Relaxed structures: I4/mmm Sr2ZnN2(001) on R-3m YOF(0001)

5 cells of Sr2ZnN2(001) on 6 of YOF(0001), with [010] along [1-210]; the film is strained by +2.4% and −1.4% in the plane and −0.1% along its normal. The learned potential PET-MAD placed the film on the substrate, for up to three pairs of terminations. DFT then relaxed up to 6 Å on each side of the interface, with the rest of the substrate held and the rest of the film rigid, and the same atoms of each slab alone.

The interface (36 F, 40 N, 36 O, 40 Sr, 36 Y and 20 Zn atoms), relaxed in r2SCAN+rVV10:
208
Lattice="3.786 0 0 0 19.6728 0 0 0 57.6" pbc="T T F"
F 1.896 1.097 7.077
F 0.003 4.375 7.077
F 1.896 7.654 7.077
F 0.003 10.933 7.077
F 1.896 14.212 7.077
F 0.003 17.491 7.077
Y 0 2.186 8.139
Y 1.893 5.464 8.139
Y 0 8.743 8.139
Y 1.893 12.022 8.139
Y 0 15.301 8.139
Y 1.893 18.579 8.139
O 0.002 0 8.71
O 1.895 3.279 8.71
O 0.002 6.558 8.71
O 1.895 9.836 8.71
O 0.002 13.115 8.71
O 1.895 16.394 8.71
O 0.001 2.186 10.395
O 1.894 5.465 10.395
O 0.001 8.744 10.395
O 1.894 12.023 10.395
O 0.001 15.302 10.395
O 1.894 18.58 10.395
Y 3.785 0.001 10.958
Y 1.892 3.279 10.958
Y 3.785 6.558 10.958
Y 1.892 9.837 10.958
Y 3.785 13.116 10.958
Y 1.892 16.395 10.958
F 1.893 1.093 12.017
F 0 4.372 12.017
F 1.893 7.651 12.017
F 0 10.929 12.017
F 1.893 14.208 12.017
F 0 17.487 12.017
F 0 0 13.374
F 1.893 3.279 13.374
F 0 6.558 13.374
F 1.893 9.836 13.374
F 0 13.115 13.374
F 1.893 16.394 13.374
Y 1.893 1.093 14.42
Y 0 4.372 14.42
Y 1.893 7.651 14.42
Y 0 10.929 14.42
Y 1.893 14.208 14.42
Y 0 17.487 14.42
O 0 2.186 14.976
O 1.893 5.465 14.976
O 0 8.743 14.976
O 1.893 12.022 14.976
O 0 15.301 14.976
O 1.893 18.58 14.976
O 1.893 1.093 16.693
O 0 4.372 16.693
O 1.893 7.651 16.693
O 0 10.929 16.693
O 1.893 14.208 16.693
O 0 17.487 16.693
Y 0 2.186 17.248
Y 1.893 5.465 17.248
Y 0 8.743 17.248
Y 1.893 12.022 17.248
Y 0 15.301 17.248
Y 1.893 18.58 17.248
F 0 0 18.295
F 1.893 3.279 18.295
F 0 6.558 18.295
F 1.893 9.836 18.295
F 0 13.115 18.295
F 1.893 16.394 18.295
F 3.781 15.287 19.627
F 1.892 18.603 19.625
F 0 2.218 19.668
F 1.894 5.478 19.713
F 0.003 8.721 19.71
F 1.893 11.987 19.668
Y 1.887 16.386 20.638
Y 0.001 0.006 20.665
Y 1.892 3.288 20.743
Y 3.779 13.096 20.699
Y 0.004 6.566 20.8
Y 1.897 9.834 20.782
O 1.884 14.201 21.218
O 3.781 17.493 21.178
O 1.894 1.097 21.253
O 3.785 4.372 21.348
O 0.006 10.918 21.323
O 1.897 7.654 21.385
O 1.891 16.409 22.846
O 3.764 13.142 22.93
O 3.785 19.644 22.902
O 1.896 3.227 23.014
O 0.001 6.545 23.08
O 1.907 9.882 23.062
Y 3.767 17.468 23.417
Y 1.91 1.016 23.498
Y 1.897 14.266 23.466
Y 3.767 4.312 23.606
Y 3.775 11 23.605
Y 1.919 7.659 23.657
F 0.058 15.368 24.45
F 1.814 18.457 24.52
F 0.088 2.015 24.627
F 1.78 12.231 24.627
F 1.813 5.401 24.668
F 0.1 8.833 24.674
Sr 0.833 1.538 27.14
Sr 0.895 9.308 27.14
Sr 1.016 13.226 27.113
Sr 1.112 17.248 27.114
Sr 1.072 5.43 27.155
N 2.863 3.481 27.347
N 2.823 7.379 27.328
N 2.93 11.273 27.33
N 2.842 15.214 27.342
N 2.927 19.192 27.359
Zn 2.869 3.475 29.171
Zn 2.846 7.379 29.156
Zn 2.904 11.285 29.155
Zn 2.865 15.231 29.162
Zn 2.896 19.201 29.178
N 2.873 3.455 30.989
N 2.878 7.381 30.976
N 2.869 11.309 30.978
N 2.885 15.249 30.988
N 2.871 19.194 30.998
Sr 0.987 1.475 31.185
Sr 0.976 5.416 31.187
Sr 0.984 9.354 31.182
Sr 0.984 13.289 31.175
Sr 0.981 17.213 31.177
Sr 2.875 3.448 33.51
Sr 2.875 7.382 33.51
Sr 2.875 11.317 33.51
Sr 2.875 15.251 33.51
Sr 2.875 19.186 33.51
N 0.982 1.481 33.705
N 0.982 5.415 33.705
N 0.982 9.35 33.705
N 0.982 13.284 33.705
N 0.982 17.219 33.705
Zn 0.983 1.48 35.532
Zn 0.983 5.415 35.532
Zn 0.983 9.35 35.532
Zn 0.983 13.284 35.532
Zn 0.983 17.219 35.532
N 0.982 1.481 37.359
N 0.982 5.415 37.359
N 0.982 9.35 37.359
N 0.982 13.284 37.359
N 0.982 17.219 37.359
Sr 2.875 3.448 37.553
Sr 2.875 7.382 37.553
Sr 2.875 11.317 37.553
Sr 2.875 15.251 37.553
Sr 2.875 19.186 37.553
Sr 0.982 1.48 39.896
Sr 0.982 5.415 39.896
Sr 0.982 9.35 39.896
Sr 0.982 13.284 39.896
Sr 0.982 17.219 39.896
N 2.875 3.448 40.09
N 2.875 7.383 40.09
N 2.875 11.317 40.09
N 2.875 15.252 40.09
N 2.875 19.186 40.09
Zn 2.876 3.448 41.917
Zn 2.876 7.382 41.917
Zn 2.876 11.317 41.917
Zn 2.876 15.251 41.917
Zn 2.876 19.186 41.917
N 2.875 3.448 43.744
N 2.875 7.383 43.744
N 2.875 11.317 43.744
N 2.875 15.252 43.744
N 2.875 19.186 43.744
Sr 0.982 1.48 43.939
Sr 0.982 5.415 43.939
Sr 0.982 9.35 43.939
Sr 0.982 13.284 43.939
Sr 0.982 17.219 43.939
Sr 2.871 3.448 46.275
Sr 2.871 7.382 46.275
Sr 2.871 11.317 46.275
Sr 2.871 15.251 46.275
Sr 2.871 19.186 46.275
N 0.981 1.481 46.455
N 0.981 5.415 46.455
N 0.981 9.35 46.455
N 0.981 13.284 46.455
N 0.981 17.219 46.455
Zn 0.984 1.482 48.279
Zn 0.984 5.416 48.279
Zn 0.984 9.351 48.279
Zn 0.984 13.285 48.279
Zn 0.984 17.22 48.279
N 0.986 1.481 50.099
N 0.986 5.416 50.099
N 0.986 9.35 50.099
N 0.986 13.285 50.099
N 0.986 17.219 50.099
Sr 2.881 3.45 50.381
Sr 2.881 7.385 50.381
Sr 2.881 11.319 50.381
Sr 2.881 15.254 50.381
Sr 2.881 19.188 50.381

The strained slab of I4/mmm Sr2ZnN2(001) alone (40 N, 40 Sr and 20 Zn atoms), relaxed in r2SCAN+rVV10:
100
Lattice="3.786 0 0 0 19.6728 0 0 0 38.4" pbc="T T F"
Sr 0.966 1.477 7.59
Sr 0.964 5.411 7.59
Sr 0.964 9.346 7.59
Sr 0.967 13.281 7.59
Sr 0.966 17.216 7.59
N 2.855 3.442 7.813
N 2.854 7.377 7.814
N 2.855 11.311 7.814
N 2.856 15.246 7.813
N 2.857 19.18 7.813
Zn 2.858 3.444 9.637
Zn 2.858 7.378 9.637
Zn 2.858 11.313 9.637
Zn 2.859 15.248 9.637
Zn 2.859 19.182 9.637
N 2.86 3.445 11.458
N 2.86 7.379 11.458
N 2.86 11.314 11.458
N 2.86 15.248 11.458
N 2.86 19.183 11.458
Sr 0.967 1.476 11.657
Sr 0.967 5.411 11.657
Sr 0.968 9.346 11.657
Sr 0.967 13.28 11.657
Sr 0.967 17.215 11.657
Sr 2.86 3.444 13.985
Sr 2.86 7.378 13.985
Sr 2.86 11.313 13.985
Sr 2.86 15.247 13.985
Sr 2.86 19.182 13.985
N 0.968 1.477 14.179
N 0.968 5.411 14.179
N 0.968 9.346 14.179
N 0.968 13.28 14.179
N 0.968 17.215 14.179
Zn 0.968 1.476 16.006
Zn 0.968 5.411 16.006
Zn 0.968 9.345 16.006
Zn 0.968 13.28 16.006
Zn 0.968 17.215 16.006
N 0.968 1.477 17.833
N 0.968 5.411 17.833
N 0.968 9.346 17.833
N 0.968 13.28 17.833
N 0.968 17.215 17.833
Sr 2.861 3.444 18.028
Sr 2.861 7.378 18.028
Sr 2.861 11.313 18.028
Sr 2.861 15.247 18.028
Sr 2.861 19.182 18.028
Sr 0.967 1.476 20.37
Sr 0.967 5.411 20.37
Sr 0.967 9.346 20.37
Sr 0.967 13.28 20.37
Sr 0.967 17.215 20.37
N 2.861 3.444 20.564
N 2.861 7.379 20.564
N 2.861 11.313 20.564
N 2.861 15.248 20.564
N 2.861 19.182 20.564
Zn 2.861 3.444 22.391
Zn 2.861 7.378 22.391
Zn 2.861 11.313 22.391
Zn 2.861 15.247 22.391
Zn 2.861 19.182 22.391
N 2.861 3.444 24.219
N 2.861 7.378 24.219
N 2.861 11.313 24.219
N 2.861 15.248 24.219
N 2.861 19.182 24.219
Sr 0.968 1.476 24.413
Sr 0.968 5.411 24.413
Sr 0.968 9.346 24.413
Sr 0.968 13.28 24.413
Sr 0.968 17.215 24.413
Sr 2.856 3.444 26.749
Sr 2.856 7.378 26.749
Sr 2.856 11.313 26.749
Sr 2.856 15.247 26.749
Sr 2.856 19.182 26.749
N 0.966 1.477 26.929
N 0.966 5.411 26.929
N 0.966 9.346 26.929
N 0.966 13.28 26.929
N 0.966 17.215 26.929
Zn 0.969 1.478 28.753
Zn 0.969 5.412 28.753
Zn 0.969 9.347 28.753
Zn 0.969 13.281 28.753
Zn 0.969 17.216 28.753
N 0.971 1.477 30.573
N 0.971 5.412 30.573
N 0.971 9.346 30.573
N 0.971 13.281 30.573
N 0.971 17.215 30.573
Sr 2.866 3.446 30.855
Sr 2.866 7.381 30.855
Sr 2.866 11.315 30.855
Sr 2.866 15.25 30.855
Sr 2.866 19.184 30.855
